Sr6SnS8 (Fm-3m)

Sr6SnS8 was derived from Ca6ZrS8 (Fm-3m; itself a constructed crystal) by replacing Zr by Sn, then replacing Ca by Sr.

The geometry is from r2SCAN (our DFT code, 500 eV cutoff) under symmetry constraints. Single-point runs followed with the hybrid HSE06 (VASP). Values from PBEsol (our DFT code) follow a separate relaxation.

Computing times, on virtual CPUs of a shared AMD EPYC server
Method | k-points | One run
r2SCAN (our DFT code) | 4×4×4 | 87 s on 1 CPU
PBEsol (our DFT code) | 4×4×4 | 32 s on 1 CPU
SCAN (VASP) | 4×4×4 | not given
TM (VASP) | 4×4×4 | not given
RS-DDH (our DFT code) | 2×2×2 | 74 s on 1 CPU
HSE06 (VASP) | 2×2×2 | not given
One run is the wall time to compute the 15-atom cell from scratch, at fixed geometry with those k-points, plus any analysis of its bands, orbitals and charges, which differs between methods. One run of RS-DDH (our DFT code) leaves out the run for its permittivity. Semilocal runs correct the energies, forces and stresses of HSE06 (VASP) for a coarse k-mesh, and a single run's time leaves them out.

The formation energy's elemental references include the S8 molecule. The HSE06 k-mesh is coarse, which can put its gap about 0.05 eV off.

The crystal is cubic (Fm-3m). Its primitive cell in extended XYZ format, in Å:
15
Lattice="0 5.9794 5.9794 5.9794 0 5.9794 5.9794 5.9794 0" pbc="T T T"
S 2.99 2.99 2.99
S 8.969 8.969 8.969
S 2.628 5.979 5.979
S 9.331 5.979 5.979
S 5.979 2.628 5.979
S 5.979 9.331 5.979
S 5.979 5.979 2.628
S 5.979 5.979 9.331
Sr 0 2.99 2.99
Sr 2.99 5.979 2.99
Sr 5.979 2.99 2.99
Sr 2.99 0 2.99
Sr 2.99 2.99 5.979
Sr 2.99 2.99 0
Sn 0 0 0

At 0 K, r2SCAN finds no imaginary vibration at the zone centre.

Property | r2SCAN | HSE06 | PBEsol
Band gap (eV) | 1.51 | 2.12 | 1.12
Formation energy (eV/atom) | −2.077 | n/a | −1.840
Volume per atom (Å³) | 28.50 | n/a | 27.61
Mean static permittivity | 10.0 | n/a | n/a
Bulk modulus (GPa) | n/a | n/a | 48
Harmonic-mean electron mass (m_e) | 0.390 | 0.386 | 0.361

In r2SCAN the gap is direct; the valence edge is mainly S p; the conduction edge is mainly S p and Sn s. The hybrid RS-DDH in our DFT code disagrees on the band gap, giving 2.69 eV.